Relaxed structures from a DFT study of the reaction MoO2Cl2* → MoOCl2* + O* on Mo(321) precovered with 10.8 O per nm²

They can include metastable forms and reference structures, such as a clean host or a free molecule. Learned potentials proposed many of the starting structures, and made any amorphous part.

A slab (Mo66O12), relaxed in rev-vdW-DF2 with the first 30 atoms held:
78
Lattice="9.9571 0 0 -1.9914 11.1768 0 0 0 25" pbc="T T F"
Mo 0 0 6
Mo 7.966 1.863 6
Mo 5.974 3.726 6
Mo 3.983 5.588 6
Mo 1.991 7.451 6
Mo 0 9.314 6
Mo 2.987 0.532 6.841
Mo 0.996 2.395 6.841
Mo 8.961 4.258 6.841
Mo 6.97 6.121 6.841
Mo 4.978 7.983 6.841
Mo 2.987 9.846 6.841
Mo 5.974 1.065 7.683
Mo 3.983 2.927 7.683
Mo 1.991 4.79 7.683
Mo 0 6.653 7.683
Mo 7.966 8.516 7.683
Mo 5.974 10.379 7.683
Mo 8.961 1.597 8.525
Mo 6.97 3.46 8.525
Mo 4.978 5.322 8.525
Mo 2.987 7.185 8.525
Mo 0.996 9.048 8.525
Mo -0.996 10.911 8.525
Mo 3.983 0.266 9.366
Mo 1.991 2.129 9.366
Mo 0 3.992 9.366
Mo 7.966 5.854 9.366
Mo 5.974 7.717 9.366
Mo 3.983 9.58 9.366
Mo 6.963 0.812 10.213
Mo 4.997 2.653 10.193
Mo 3.022 4.525 10.203
Mo 1.016 6.386 10.182
Mo -1.013 8.244 10.202
Mo 6.951 10.124 10.209
Mo -0.013 10.633 11.041
Mo -0.01 1.312 11.057
Mo 7.963 3.187 11.05
Mo 6.025 5.05 11.051
Mo 4.019 6.924 11.09
Mo 1.996 8.784 11.065
Mo 4.95 0.018 11.909
Mo 2.977 1.853 11.906
Mo 1.014 3.704 11.872
Mo -0.955 5.601 11.915
Mo 4.964 9.362 11.921
Mo 6.97 7.483 11.955
Mo 4.082 4.174 12.704
Mo 2.022 6.062 12.726
Mo 0.054 7.962 12.7
Mo 7.952 0.578 12.792
Mo 6.031 2.418 12.801
Mo 7.939 9.816 12.757
Mo 9.016 3.102 13.522
Mo 7.052 4.867 13.532
Mo 4.932 6.692 13.529
Mo 0.858 1.127 13.609
Mo 2.956 8.632 13.606
Mo 0.89 10.459 13.599
O 3.311 5.294 14.221
O 1.257 7.207 14.231
O -0.753 9.062 14.246
Mo 3.769 1.692 14.286
O 7.18 10.962 14.284
Mo 1.863 3.74 14.351
Mo 5.738 9.333 14.5
Mo 7.834 7.579 14.611
Mo 3.705 11.092 14.569
Mo -0.073 5.726 14.691
O 2.272 0.589 15.028
O 0.363 2.522 14.957
O 4.356 7.949 14.984
O 2.22 9.854 15.036
O 7.952 5.686 15.179
O 1.075 4.904 15.825
O 4.933 10.681 15.838
O 6.994 8.55 15.894
